Relaxed point defects in Sn7Hf5O24 (P1)

Each is one defect in a periodic cell, named by the atoms that it adds and removes. Nearby atoms may have rearranged, and its site needn't be the most stable one. Unless it was free, the lattice is the bulk crystal's, which may come from another functional.

O in place of one Sn atom (Hf15O73Sn20, charge -6), loosely relaxed in r2SCAN+rVV10:
108
Lattice="-6.4536 -1.0653 -9.0827 -4.3822 -5.6743 9.0827 -10.2578 6.738 0.0016" pbc="T T T"
O -10.303 1.42 -8.759
Sn -7.356 -0.758 -7.78
Hf -12.554 3.365 -7.371
O -14.533 3.466 -6.855
O -12.416 1.46 -6.718
O -9.829 1.262 -6.219
O -7.337 -0.5 -5.843
O -11.487 -0.769 -5.485
O -4.245 -0.782 -5.511
O -9.187 -2.754 -5.281
O -12.451 3.95 -5.299
Sn -12.777 0.759 -4.81
Hf -14.471 4.194 -4.792
O -16.436 3.588 -4.705
O -14.338 2.01 -4.438
Sn -7.633 -1.738 -4.336
Hf -16.329 1.525 -4.347
Hf -9.102 1.574 -4.308
O -11.268 1.605 -3.786
O -9.106 -0.381 -3.626
O -7.389 2.355 -3.511
O -13.306 -0.599 -3.302
O -6.292 -0.821 -3.18
O -11.02 -2.365 -2.731
O -14.177 4.328 -2.75
O -8.269 -2.612 -2.486
O -11.435 4.139 -2.414
O -16.241 2.147 -2.28
O -9.346 1.995 -2.137
Sn -16.639 -1.11 -1.768
Sn -9.571 -1.119 -1.774
Hf -11.265 2.211 -1.757
O -13.254 1.673 -1.695
Hf -18.234 2.29 -1.738
Sn -12.792 5.57 -1.727
O -9.946 -5.007 -1.583
Sn -7.654 2.963 -1.507
Hf -6.003 -0.375 -1.365
O -11.168 0.084 -1.362
O -6.036 1.713 -1.384
Hf -13.124 -0.455 -1.278
O -4.001 0.134 -1.342
O -18.126 0.203 -1.341
Sn -14.716 2.992 -1.262
Sn -11.454 -3.708 -1.181
O -8.005 -0.272 -0.798
O -0.991 -0.275 -0.752
O -15.128 -0.233 -0.763
O -5.808 -2.295 -0.574
O -9.081 4.398 -0.648
O -12.872 -2.297 -0.489
O -10.04 -2.456 -0.278
O -13.288 4.192 -0.256
O -7.628 -4.305 0.232
O -11.029 2.374 0.279
O -8.125 2.258 0.504
O -15.175 2.266 0.633
O -11.957 -4.489 0.658
O -13.097 0.36 0.684
O -5.93 0.119 0.813
O -20.012 0.175 0.756
Sn -7.889 0.368 1.239
Sn -9.573 3.586 1.198
Sn -6.35 -3.037 1.278
O -9.838 -0.076 1.325
Sn -15.048 0.322 1.275
O -17.022 -0.167 1.396
O -2.934 -0.218 1.359
Sn -13.266 -3.06 1.531
O -7.86 -1.728 1.639
O -11.083 4.905 1.591
O -14.904 -1.765 1.66
Sn -4.453 1.101 1.733
Sn -8.308 -5.566 1.832
Hf -2.818 -2.318 1.774
Hf -9.874 -2.241 1.789
Sn -11.506 0.946 1.802
O -11.806 -1.487 2.012
O -9.564 -4.074 2.13
O -4.805 -2.179 2.277
O -12.853 2.533 2.457
O -10.101 2.313 2.748
O -6.83 -4.348 2.779
O -12.153 -3.409 3.286
O -14.813 0.591 3.286
O -7.768 0.603 3.288
O -11.987 0.4 3.741
O -9.767 -1.615 3.814
Hf -11.781 -1.678 4.277
Hf -4.712 -1.557 4.338
Sn -13.396 1.809 4.31
O -6.718 -2.032 4.43
O -13.855 -1.976 4.516
O -4.646 -3.636 4.681
Hf -6.743 -4.148 4.809
Sn -8.245 -0.752 4.785
Sn -15.368 -0.748 4.784
O -11.864 2.69 5.317
O -8.534 -3.924 5.428
O -16.723 0.662 5.486
O -9.589 0.724 5.484
O -14.013 0.544 5.816
O -11.674 -1.016 6.337
O -8.74 -1.46 6.685
O -6.462 -3.542 6.878
Hf -8.491 -3.403 7.343
Hf -13.612 0.647 7.797
O -10.685 -1.417 8.778

O in place of one Sn atom (Hf15O73Sn20, charge +1, atomic moments summing to 0.8 μB), loosely relaxed in r2SCAN+rVV10:
108
Lattice="-6.4536 -1.0653 -9.0827 -4.3822 -5.6743 9.0827 -10.2578 6.738 0.0016" pbc="T T T"
O -10.399 1.398 -8.809
Sn -7.416 -0.721 -7.894
Hf -12.569 3.41 -7.338
O -14.563 3.56 -6.793
O -12.307 1.537 -6.622
O -9.526 1.309 -6.322
O -7.335 -0.225 -5.869
O -4.485 -0.694 -5.5
O -11.432 -0.678 -5.448
O -12.51 4.05 -5.256
O -8.824 -2.897 -5.173
Sn -12.867 0.799 -4.79
Sn -5.785 0.79 -4.774
O -16.829 3.651 -4.849
Hf -14.432 4.187 -4.781
O -7.7 -2.351 -4.615
O -14.469 2.099 -4.452
O -7.318 2.054 -4.412
Hf -16.402 1.381 -4.306
Hf -9.297 1.494 -4.308
O -11.324 1.674 -3.807
O -9.253 -0.37 -3.611
O -13.353 -0.556 -3.307
O -6.219 -0.549 -3.315
O -14.272 4.367 -2.775
O -10.997 -2.375 -2.732
O -11.443 4.165 -2.459
O -9.228 2.141 -2.267
O -16.256 2.169 -2.343
O -8.154 -2.545 -2.19
Sn -9.553 -1.152 -1.757
Hf -11.214 2.256 -1.753
Sn -12.833 5.604 -1.806
Sn -16.626 -1.17 -1.724
O -13.21 1.727 -1.656
Hf -18.246 2.313 -1.736
O -9.967 -5.006 -1.623
O -6.159 1.725 -1.631
O -18.13 0.133 -1.374
O -4.1 0.133 -1.398
O -11.116 0.152 -1.378
Hf -13.083 -0.385 -1.287
Hf -6.115 -0.416 -1.32
Sn -14.742 2.987 -1.284
Sn -7.69 2.99 -1.262
Sn -11.482 -3.72 -1.237
O -15.105 -0.226 -0.766
O -1.044 -0.246 -0.812
O -8.073 -0.177 -0.745
O -12.899 -2.283 -0.582
O -9.074 4.455 -0.593
O -5.782 -2.274 -0.535
O -13.29 4.228 -0.332
O -10.132 -2.459 -0.23
O -7.711 -4.253 0.286
O -11.021 2.506 0.272
O -11.992 -4.461 0.62
O -15.166 2.288 0.634
O -8.167 2.287 0.636
O -13.019 0.237 0.766
O -5.971 0.241 0.775
O -20.051 0.254 0.75
Sn -13.399 -3.02 1.28
Sn -6.317 -3.014 1.312
Sn -15.019 0.341 1.264
Sn -7.959 0.354 1.284
Sn -9.588 3.701 1.256
O -17.02 -0.146 1.428
O -9.956 -0.138 1.42
O -2.94 -0.201 1.455
Hf -13.068 4.407 1.614
O -11.1 5.024 1.616
O -14.947 -1.745 1.659
O -7.854 -1.727 1.675
Sn -8.278 -5.567 1.754
Hf -9.883 -2.251 1.76
Sn -11.491 1.129 1.754
Sn -4.459 1.133 1.769
O -11.872 -2.12 2.276
O -4.714 -2.124 2.328
O -12.877 2.576 2.431
O -9.64 -4.131 2.456
O -6.867 -4.336 2.793
O -10.12 2.392 2.76
O -14.823 0.61 3.284
O -7.813 0.636 3.314
O -11.974 0.4 3.638
O -9.789 -1.652 3.817
Hf -11.793 -1.52 4.324
Sn -13.405 1.812 4.273
O -13.784 -2.036 4.415
O -6.667 -1.989 4.446
Hf -4.737 -1.481 4.362
O -4.61 -3.58 4.661
Hf -6.612 -4.134 4.795
Sn -15.299 -0.76 4.771
Sn -8.261 -0.771 4.789
O -8.607 -4.002 5.28
O -11.898 2.686 5.315
O -16.721 0.681 5.423
O -9.691 0.63 5.481
O -13.921 0.484 5.77
O -11.571 -1.321 6.342
O -8.751 -1.513 6.662
O -6.548 -3.543 6.829
Hf -8.557 -3.429 7.345
Hf -13.642 0.691 7.778
O -10.672 -1.445 8.836

O in place of one Sn atom (Hf15O73Sn20, charge -1, atomic moments summing to 0.9 μB), loosely relaxed in r2SCAN+rVV10:
108
Lattice="-6.4536 -1.0653 -9.0827 -4.3822 -5.6743 9.0827 -10.2578 6.738 0.0016" pbc="T T T"
O -10.386 1.364 -8.847
Sn -7.398 -0.712 -7.806
Hf -12.38 3.42 -7.32
O -14.476 3.607 -6.847
O -12.303 1.527 -6.654
O -9.491 1.274 -6.317
O -7.176 -0.446 -5.793
O -11.424 -0.678 -5.488
O -4.376 -0.655 -5.505
O -9.229 -2.686 -5.285
O -12.445 4.087 -5.319
Sn -12.816 0.754 -4.777
Sn -5.772 0.789 -4.775
Hf -14.435 4.168 -4.808
O -16.425 3.645 -4.67
O -14.343 2.065 -4.436
O -7.297 2.067 -4.408
Sn -7.69 -1.805 -4.312
Hf -16.336 1.508 -4.332
Hf -9.291 1.544 -4.322
O -11.282 1.683 -3.828
O -9.069 -0.366 -3.629
O -13.289 -0.613 -3.321
O -6.277 -0.586 -3.305
O -10.959 -2.375 -2.75
O -14.241 4.355 -2.76
O -8.164 -2.556 -2.43
O -11.415 4.142 -2.409
O -16.26 2.127 -2.277
O -9.178 2.137 -2.256
Sn -16.626 -1.154 -1.793
Sn -9.591 -1.124 -1.766
Hf -18.258 2.257 -1.769
O -13.185 1.747 -1.66
Hf -11.169 2.216 -1.739
Sn -12.826 5.537 -1.692
O -9.971 -5.006 -1.619
O -6.136 1.699 -1.633
O -11.093 0.161 -1.471
O -18.15 0.161 -1.386
Sn -11.493 -3.72 -1.27
Hf -6.05 -0.4 -1.288
O -4.083 0.102 -1.349
Sn -14.712 2.969 -1.339
Sn -7.646 3.011 -1.25
Hf -13.177 -0.355 -1.138
O -15.112 -0.227 -0.998
O -8.045 -0.257 -0.759
O -1.028 -0.273 -0.737
O -12.913 -2.342 -0.624
O -9.044 4.465 -0.58
O -5.809 -2.367 -0.541
O -10.112 -2.454 -0.264
O -13.377 4.167 -0.221
O -7.809 -4.176 0.249
O -10.947 2.523 0.255
O -11.956 -4.466 0.621
O -8.154 2.282 0.618
O -12.854 0.205 0.696
O -15.462 2.012 0.689
O -5.977 0.21 0.771
O -20.026 0.26 0.773
O -16.871 0.1 1.232
O -15.536 0.73 1.234
Sn -13.39 -3.035 1.264
Sn -6.44 -2.95 1.32
Sn -7.974 0.375 1.275
Sn -9.55 3.729 1.282
O -2.938 -0.157 1.386
O -9.958 -0.111 1.413
Hf -9.941 -2.206 1.748
O -14.889 -1.855 1.713
O -7.923 -1.683 1.669
Sn -11.52 1.161 1.737
O -11.098 5.01 1.653
Sn -8.339 -5.469 1.756
Hf -2.841 -2.252 1.787
Sn -4.455 1.149 1.752
O -4.842 -2.179 2.263
O -11.883 -2.123 2.285
O -9.714 -4.104 2.447
O -12.898 2.602 2.433
O -6.983 -4.271 2.76
O -10.117 2.399 2.757
O -7.78 0.628 3.288
O -12.074 0.389 3.605
O -15.143 0.886 3.598
O -9.799 -1.634 3.797
Hf -11.786 -1.489 4.317
Hf -4.785 -1.494 4.349
Sn -13.428 1.83 4.272
O -6.735 -2.081 4.413
O -13.776 -2.019 4.444
Hf -6.52 -4.273 4.738
O -4.606 -3.545 4.743
Sn -8.243 -0.763 4.782
Sn -15.313 -0.745 4.813
O -8.573 -4.094 5.28
O -11.88 2.715 5.277
O -9.712 0.659 5.389
O -16.775 0.624 5.569
O -13.872 0.47 5.813
O -11.582 -1.309 6.338
O -8.81 -1.579 6.595
O -6.516 -3.592 6.792
Hf -8.501 -3.448 7.292
Hf -13.662 0.677 7.795
O -10.664 -1.387 8.834

O in place of one Sn atom (Hf15O73Sn20, charge -3, atomic moments summing to 0.9 μB), loosely relaxed in r2SCAN+rVV10:
108
Lattice="-6.4536 -1.0653 -9.0827 -4.3822 -5.6743 9.0827 -10.2578 6.738 0.0016" pbc="T T T"
O -10.448 1.443 -8.813
Sn -7.405 -0.713 -7.763
Hf -12.582 3.43 -7.312
O -14.554 3.505 -6.831
O -12.312 1.525 -6.662
O -9.588 1.34 -6.346
O -7.438 -0.446 -5.82
O -4.256 -0.768 -5.526
O -11.442 -0.69 -5.456
O -9.229 -2.748 -5.283
O -12.469 3.981 -5.279
Sn -12.813 0.791 -4.802
Hf -14.505 4.218 -4.771
O -16.465 3.59 -4.715
O -14.354 2.036 -4.421
O -7.387 2.143 -4.373
Sn -7.673 -1.756 -4.346
Hf -16.339 1.533 -4.328
Hf -9.183 1.477 -4.347
O -11.286 1.635 -3.792
O -9.15 -0.417 -3.597
O -13.342 -0.566 -3.312
O -6.332 -0.875 -3.164
O -11.067 -2.382 -2.75
O -14.18 4.358 -2.749
O -8.305 -2.648 -2.477
O -11.405 4.155 -2.413
O -16.252 2.15 -2.278
O -9.209 2.102 -2.251
Sn -9.6 -1.172 -1.755
Sn -16.641 -1.142 -1.76
Hf -11.194 2.232 -1.79
Hf -18.255 2.25 -1.763
Sn -12.809 5.591 -1.746
O -10.002 -5.023 -1.639
O -13.203 1.722 -1.645
O -6.153 1.74 -1.639
Hf -6.067 -0.389 -1.359
O -18.172 0.131 -1.399
O -11.136 0.123 -1.396
Sn -11.52 -3.737 -1.263
Hf -13.106 -0.382 -1.303
O -4.05 0.161 -1.309
Sn -14.718 3.014 -1.269
Sn -7.691 3.004 -1.274
O -8.064 -0.26 -0.784
O -15.116 -0.228 -0.784
O -1.045 -0.236 -0.754
O -12.924 -2.287 -0.594
O -5.828 -2.284 -0.58
O -9.087 4.439 -0.599
O -10.135 -2.488 -0.278
O -13.315 4.238 -0.263
O -7.681 -4.308 0.216
O -10.999 2.45 0.246
O -12.063 -4.487 0.576
O -15.177 2.276 0.618
O -8.178 2.263 0.601
O -20.067 0.203 0.745
O -13.04 0.243 0.746
O -5.997 0.251 0.781
Sn -6.374 -3.034 1.247
Sn -13.405 -3.016 1.283
O -9.976 -0.121 1.337
Sn -15.041 0.345 1.256
Sn -7.984 0.329 1.251
Sn -9.614 3.678 1.253
O -2.985 -0.167 1.358
O -17.031 -0.14 1.375
O -14.945 -1.733 1.619
O -7.889 -1.739 1.624
O -11.133 4.967 1.613
Sn -8.336 -5.577 1.794
Hf -9.903 -2.303 1.774
Hf -2.874 -2.262 1.755
Sn -11.509 1.115 1.762
Sn -4.479 1.127 1.77
O -9.625 -4.118 2.187
O -11.902 -2.099 2.243
O -4.858 -2.136 2.266
O -12.894 2.578 2.428
O -6.858 -4.343 2.747
O -10.122 2.358 2.753
O -14.85 0.601 3.273
O -7.781 0.633 3.272
O -12.043 0.37 3.601
O -9.806 -1.541 3.757
Hf -11.801 -1.61 4.33
Hf -4.746 -1.524 4.316
Sn -13.414 1.791 4.272
O -13.83 -2.042 4.406
O -6.735 -2.007 4.412
Hf -6.695 -4.162 4.734
O -4.697 -3.657 4.654
Sn -15.329 -0.777 4.772
Sn -8.273 -0.721 4.762
O -8.755 -3.531 4.962
O -11.885 2.664 5.285
O -8.679 -4.814 5.454
O -16.627 0.678 5.492
O -9.661 0.696 5.482
O -13.911 0.464 5.775
O -11.581 -1.289 6.348
O -8.761 -1.499 6.658
O -6.627 -3.529 6.79
Hf -8.58 -3.397 7.414
Hf -13.695 0.672 7.79
O -10.674 -1.428 8.819

O in place of one Sn atom (Hf15O73Sn20, charge -5, atomic moments summing to 0.9 μB), loosely relaxed in r2SCAN+rVV10:
108
Lattice="-6.4536 -1.0653 -9.0827 -4.3822 -5.6743 9.0827 -10.2578 6.738 0.0016" pbc="T T T"
O -10.357 1.409 -8.803
Sn -7.353 -0.741 -7.781
Hf -12.57 3.392 -7.353
O -14.537 3.488 -6.835
O -12.345 1.493 -6.687
O -9.663 1.33 -6.288
O -7.339 -0.519 -5.842
O -4.225 -0.767 -5.508
O -11.438 -0.725 -5.472
O -9.196 -2.741 -5.279
O -12.444 3.961 -5.293
Sn -12.776 0.766 -4.806
Hf -14.468 4.217 -4.775
O -16.428 3.594 -4.693
O -14.323 2.02 -4.433
Sn -7.632 -1.742 -4.327
Hf -16.31 1.536 -4.331
Hf -9.108 1.555 -4.279
O -11.254 1.617 -3.792
O -9.103 -0.38 -3.608
O -7.387 2.317 -3.483
O -13.312 -0.592 -3.311
O -6.302 -0.823 -3.158
O -11.022 -2.364 -2.74
O -14.166 4.331 -2.744
O -8.276 -2.622 -2.481
O -11.41 4.15 -2.423
O -16.231 2.148 -2.276
O -9.323 2.032 -2.127
Sn -16.63 -1.111 -1.758
Sn -9.578 -1.136 -1.766
Hf -11.253 2.229 -1.765
O -13.24 1.689 -1.671
Hf -18.227 2.278 -1.744
Sn -12.787 5.582 -1.736
O -9.945 -5.017 -1.603
O -11.152 0.103 -1.375
O -4.016 0.132 -1.358
O -6.058 1.719 -1.387
Sn -7.656 2.973 -1.412
Hf -13.106 -0.422 -1.295
Hf -6.019 -0.37 -1.341
O -18.125 0.191 -1.347
Sn -14.714 3.008 -1.256
Sn -11.455 -3.725 -1.218
O -8.034 -0.268 -0.779
O -0.992 -0.264 -0.756
O -15.108 -0.227 -0.771
O -12.9 -2.3 -0.579
O -5.811 -2.288 -0.566
O -9.073 4.411 -0.621
O -10.076 -2.465 -0.274
O -13.285 4.213 -0.258
O -7.628 -4.305 0.222
O -11.017 2.421 0.269
O -11.976 -4.474 0.643
O -15.162 2.274 0.633
O -8.147 2.254 0.558
O -20.014 0.178 0.749
O -13.051 0.296 0.724
O -5.959 0.15 0.836
Sn -7.948 0.334 1.249
Sn -9.577 3.634 1.222
Sn -13.382 -3.054 1.33
Sn -6.362 -3.028 1.275
Sn -15.033 0.336 1.266
O -17.012 -0.157 1.382
O -2.941 -0.186 1.355
O -9.935 -0.115 1.359
O -14.937 -1.745 1.624
O -7.898 -1.743 1.637
O -11.096 4.928 1.598
Sn -4.45 1.125 1.748
Sn -8.293 -5.58 1.818
Hf -9.918 -2.297 1.796
Hf -2.836 -2.276 1.771
Sn -11.504 1.067 1.789
O -9.563 -4.11 2.12
O -11.935 -1.829 2.078
O -4.821 -2.154 2.271
O -12.863 2.565 2.452
O -6.824 -4.347 2.761
O -10.101 2.343 2.755
O -14.818 0.594 3.28
O -7.769 0.611 3.283
O -11.844 -3.542 3.601
O -12.016 0.362 3.66
O -9.787 -1.597 3.795
Hf -11.774 -1.658 4.345
Hf -4.72 -1.552 4.33
Sn -13.396 1.805 4.298
O -6.725 -2.027 4.421
O -13.826 -2.012 4.466
O -4.644 -3.633 4.672
Hf -6.737 -4.162 4.784
Sn -15.343 -0.76 4.771
Sn -8.256 -0.752 4.772
O -11.855 2.667 5.303
O -8.543 -3.937 5.38
O -16.701 0.661 5.479
O -9.61 0.716 5.479
O -13.981 0.518 5.796
O -11.676 -1.053 6.37
O -8.773 -1.475 6.66
O -6.475 -3.555 6.858
Hf -8.512 -3.427 7.28
Hf -13.618 0.65 7.791
O -10.689 -1.412 8.795

O in place of one Sn atom (Hf15O73Sn20, charge +3, atomic moments summing to 2.4 μB), loosely relaxed in r2SCAN+rVV10:
108
Lattice="-6.4536 -1.0653 -9.0827 -4.3822 -5.6743 9.0827 -10.2578 6.738 0.0016" pbc="T T T"
O -10.409 1.395 -8.806
Sn -7.418 -0.72 -7.897
Hf -12.554 3.381 -7.363
O -14.546 3.555 -6.792
O -12.29 1.519 -6.607
O -9.477 1.307 -6.331
O -7.321 -0.202 -5.874
O -4.584 -0.709 -5.467
O -11.382 -0.675 -5.418
O -12.475 4.032 -5.269
O -8.826 -2.895 -5.168
Sn -12.862 0.785 -4.775
Sn -5.777 0.879 -4.821
O -16.848 3.67 -4.816
Hf -14.379 4.165 -4.792
O -7.722 -2.377 -4.57
O -14.463 2.098 -4.438
O -7.326 2.099 -4.433
Hf -16.396 1.366 -4.316
Hf -9.309 1.6 -4.328
O -11.307 1.649 -3.803
O -9.246 -0.403 -3.63
O -13.341 -0.576 -3.305
O -6.498 -0.189 -3.19
O -14.383 4.425 -2.771
O -10.9 -2.388 -2.746
O -11.466 4.159 -2.482
O -16.262 2.146 -2.342
O -9.234 2.116 -2.27
O -8.04 -2.473 -2.171
Sn -12.845 5.599 -1.82
Sn -16.623 -1.195 -1.73
Sn -9.591 -1.109 -1.692
O -13.214 1.732 -1.681
O -6.178 1.673 -1.705
Hf -18.225 2.197 -1.704
Hf -11.224 2.271 -1.743
O -9.956 -5.017 -1.634
O -18.133 0.123 -1.374
O -4.084 0.141 -1.366
O -11.132 0.164 -1.375
Hf -13.112 -0.377 -1.285
Sn -14.753 2.972 -1.292
Sn -7.705 2.98 -1.276
Sn -11.465 -3.726 -1.249
Hf -6.049 -0.425 -1.177
O -1.052 -0.257 -0.818
O -15.12 -0.23 -0.77
O -8.062 -0.213 -0.719
O -12.875 -2.283 -0.611
O -9.082 4.438 -0.603
O -5.824 -2.315 -0.522
O -13.306 4.217 -0.357
O -10.088 -2.481 -0.246
O -7.708 -4.279 0.282
O -11.026 2.519 0.272
O -11.985 -4.46 0.602
O -15.168 2.277 0.633
O -8.157 2.278 0.628
O -20.054 0.241 0.745
O -13.024 0.241 0.76
O -5.969 0.257 0.793
Sn -6.32 -3.05 1.338
Sn -13.379 -3.01 1.254
Sn -15.023 0.334 1.266
Sn -7.976 0.361 1.308
Sn -9.581 3.705 1.257
O -17.026 -0.171 1.43
O -9.964 -0.134 1.402
O -2.939 -0.207 1.457
O -14.94 -1.755 1.646
Hf -13.063 4.401 1.593
O -11.099 5.025 1.624
O -7.843 -1.731 1.678
Sn -11.498 1.14 1.742
Sn -8.285 -5.606 1.76
Hf -9.877 -2.236 1.753
Sn -4.432 1.135 1.793
O -11.865 -2.103 2.269
O -4.713 -2.127 2.319
O -9.608 -4.121 2.417
O -12.875 2.586 2.431
O -6.878 -4.38 2.798
O -10.11 2.394 2.755
O -14.818 0.616 3.28
O -7.802 0.629 3.322
O -11.96 0.432 3.637
O -9.784 -1.658 3.811
Hf -11.773 -1.476 4.314
Hf -4.756 -1.507 4.346
Sn -13.401 1.826 4.268
O -13.784 -2.025 4.408
O -6.675 -2.005 4.442
O -4.617 -3.587 4.663
Hf -6.61 -4.152 4.79
Sn -8.258 -0.778 4.794
Sn -15.295 -0.736 4.766
O -8.601 -4.003 5.279
O -11.898 2.717 5.319
O -16.747 0.663 5.406
O -9.703 0.614 5.473
O -13.915 0.487 5.763
O -11.582 -1.323 6.339
O -8.748 -1.523 6.661
O -6.543 -3.545 6.826
Hf -8.517 -3.429 7.342
Hf -13.674 0.666 7.775
O -10.661 -1.493 8.811

Hf in place of one O atom (Hf16O71Sn21, charge +2), loosely relaxed in r2SCAN+rVV10:
108
Lattice="-6.4536 -1.0653 -9.0827 -4.3822 -5.6743 9.0827 -10.2578 6.738 0.0016" pbc="T T T"
O -10.373 1.441 -8.766
Sn -7.457 -0.998 -8.052
Hf -12.645 3.482 -7.341
O -14.588 3.507 -6.821
O -12.238 1.564 -6.648
O -9.343 1.369 -6.321
O -7.337 -0.625 -6.005
O -4.234 -0.778 -5.402
O -11.342 -0.582 -5.422
O -9.232 -2.696 -5.339
O -12.48 3.976 -5.297
Sn -12.861 0.768 -4.832
Hf -14.47 4.078 -4.774
O -16.472 3.587 -4.701
O -7.559 2.137 -4.462
Sn -5.38 0.625 -4.433
O -14.383 1.997 -4.425
Sn -7.711 -1.857 -4.323
Hf -16.365 1.476 -4.337
Hf -9.506 1.574 -4.209
O -9.062 -0.352 -3.655
O -11.433 1.697 -3.745
O -13.351 -0.58 -3.331
O -6.282 -0.763 -3.222
O -14.239 4.335 -2.772
O -10.991 -2.331 -2.716
O -11.43 4.172 -2.49
O -8.23 -2.579 -2.448
O -16.233 2.105 -2.283
O -9.258 2.132 -2.254
Sn -16.603 -1.147 -1.759
Sn -9.577 -1.1 -1.781
Hf -18.217 2.259 -1.758
Sn -12.854 5.563 -1.828
O -6.114 1.737 -1.737
Hf -11.271 2.323 -1.714
O -9.929 -5.041 -1.583
O -13.22 1.714 -1.601
O -18.119 0.137 -1.428
O -11.119 0.168 -1.396
O -4.075 0.157 -1.422
Hf -13.094 -0.356 -1.331
Sn -14.739 3.008 -1.278
Sn -7.662 2.979 -1.279
Sn -11.408 -3.728 -1.217
Hf -6.043 -0.381 -1.246
O -1.028 -0.282 -0.94
O -15.1 -0.233 -0.761
O -8.058 -0.208 -0.754
O -12.857 -2.288 -0.603
O -5.816 -2.265 -0.563
O -9.097 4.388 -0.625
O -10.069 -2.456 -0.251
O -13.285 4.219 -0.313
O -7.682 -4.208 0.214
O -10.983 2.43 0.264
O -8.132 2.296 0.614
O -11.94 -4.548 0.717
O -20.089 0.064 0.702
O -15.133 2.337 0.651
O -13.058 0.169 0.79
O -5.943 0.306 0.76
Sn -13.533 -2.851 1.189
Sn -6.345 -3.042 1.283
O -3.01 -0.194 1.293
Sn -15.106 0.404 1.259
Sn -7.916 0.414 1.262
Sn -9.61 3.659 1.251
O -17.118 -0.068 1.411
O -9.963 -0.108 1.379
O -7.811 -1.676 1.645
O -11.2 4.852 1.572
Hf -2.968 -2.323 1.723
Hf -9.747 -2.054 1.686
O -15.007 -1.651 1.688
Sn -11.551 1.143 1.733
Sn -8.488 -5.444 1.773
Sn -4.423 1.161 1.782
O -11.821 -2.298 2.236
O -4.892 -2.075 2.3
O -12.901 2.568 2.429
O -10.12 2.325 2.742
Hf -11.522 -4.344 2.813
O -6.943 -4.256 2.806
O -7.78 0.582 3.272
O -14.907 0.722 3.284
O -12.042 0.348 3.559
O -9.829 -1.749 3.779
Sn -13.389 1.829 4.271
O -13.858 -1.991 4.366
Hf -11.862 -1.463 4.387
Hf -4.728 -1.446 4.351
O -6.694 -2.005 4.458
O -4.549 -3.54 4.71
Sn -15.368 -0.718 4.72
Hf -6.474 -4.127 4.767
Sn -8.278 -0.799 4.776
O -11.876 2.693 5.278
O -8.37 -3.929 5.426
O -9.715 0.609 5.412
O -16.702 0.704 5.448
O -13.883 0.456 5.714
O -11.601 -1.303 6.344
O -8.744 -1.499 6.672
O -6.454 -3.538 6.903
Hf -8.45 -3.383 7.383
Hf -13.601 0.623 7.727
O -10.657 -1.432 8.803

Hf in place of one O atom (Hf16O71Sn21, charge +4), loosely relaxed in r2SCAN+rVV10:
108
Lattice="-6.4536 -1.0653 -9.0827 -4.3822 -5.6743 9.0827 -10.2578 6.738 0.0016" pbc="T T T"
O -10.362 1.412 -8.799
Sn -7.398 -0.697 -7.846
Hf -12.582 3.393 -7.315
O -14.571 3.608 -6.819
O -12.298 1.521 -6.632
O -9.569 1.288 -6.254
O -7.143 -0.506 -5.826
O -11.467 -0.697 -5.457
O -4.197 -0.526 -5.387
O -9.291 -2.766 -5.259
O -12.514 4.061 -5.265
Sn -12.83 0.79 -4.78
Sn -5.843 0.755 -4.806
Hf -14.518 4.183 -4.783
O -16.478 3.603 -4.693
O -14.366 2.075 -4.44
O -7.3 2.075 -4.363
Sn -7.732 -1.84 -4.333
Hf -16.327 1.474 -4.311
Hf -9.31 1.527 -4.269
O -11.3 1.68 -3.778
O -9.057 -0.37 -3.642
O -13.363 -0.591 -3.31
O -6.279 -0.616 -3.339
O -11.042 -2.222 -2.789
O -14.27 4.369 -2.765
O -11.459 4.23 -2.483
O -8.214 -2.558 -2.447
O -16.235 2.115 -2.305
O -9.221 2.128 -2.238
Sn -9.6 -1.095 -1.78
Hf -18.175 2.31 -1.776
Sn -16.507 -1.193 -1.73
O -13.179 1.758 -1.688
Hf -11.192 2.305 -1.724
Sn -12.927 5.508 -1.729
O -9.821 -5.225 -1.614
O -6.234 1.718 -1.639
O -11.105 0.208 -1.36
O -4.083 0.195 -1.41
Hf -6.1 -0.427 -1.326
Hf -13.087 -0.286 -1.302
O -17.912 0.174 -1.281
Sn -14.723 2.955 -1.284
Sn -11.741 -3.437 -1.15
Sn -7.737 2.965 -1.181
O -1.054 -0.166 -0.899
O -15.074 -0.194 -0.766
O -8.06 -0.234 -0.778
O -5.863 -2.31 -0.679
O -9.164 4.324 -0.51
O -13.033 -2.123 -0.406
O -10.158 -2.444 -0.296
O -13.353 4.212 -0.258
O -7.841 -4.208 0.216
O -10.998 2.474 0.285
O -15.237 2.277 0.578
O -20.028 0.145 0.695
O -5.97 0.221 0.734
O -8.168 2.266 0.701
O -11.926 -4.377 0.804
O -13.056 0.302 0.768
Sn -6.373 -2.982 1.165
Sn -7.968 0.322 1.282
Sn -15.042 0.358 1.268
Sn -13.439 -3.003 1.431
O -17.026 -0.178 1.376
O -9.961 -0.184 1.406
O -2.941 -0.141 1.37
Sn -9.647 3.675 1.369
O -7.902 -1.753 1.649
O -11.154 5.026 1.598
Sn -8.289 -5.622 1.663
Hf -9.931 -2.287 1.736
O -14.97 -1.713 1.741
Sn -11.484 1.091 1.722
Hf -2.895 -2.247 1.757
Sn -4.475 1.13 1.772
O -4.887 -2.154 2.285
O -11.877 -2.083 2.341
O -12.887 2.588 2.386
O -6.801 -4.428 2.524
O -9.568 -4.156 2.48
O -10.157 2.33 2.793
O -14.853 0.623 3.336
O -7.786 0.616 3.295
O -12.014 0.355 3.611
O -9.781 -1.696 3.811
Sn -13.336 1.806 4.163
Hf -4.813 -1.483 4.314
Hf -7.007 -4.192 4.388
Hf -11.731 -1.509 4.381
O -6.807 -2.159 4.473
O -13.734 -2.024 4.454
Sn -15.305 -0.845 4.712
Sn -8.278 -0.747 4.749
O -4.825 -3.748 4.768
O -11.907 2.672 5.293
O -8.711 -3.995 5.368
O -9.717 0.611 5.456
O -6.438 -5.803 5.601
O -13.974 0.557 5.856
O -11.775 -1.145 6.489
Hf -4.997 -4.692 6.561
O -8.735 -1.562 6.636
Hf -8.759 -3.418 7.424
Hf -13.209 0.434 7.855
O -10.631 -1.492 8.816
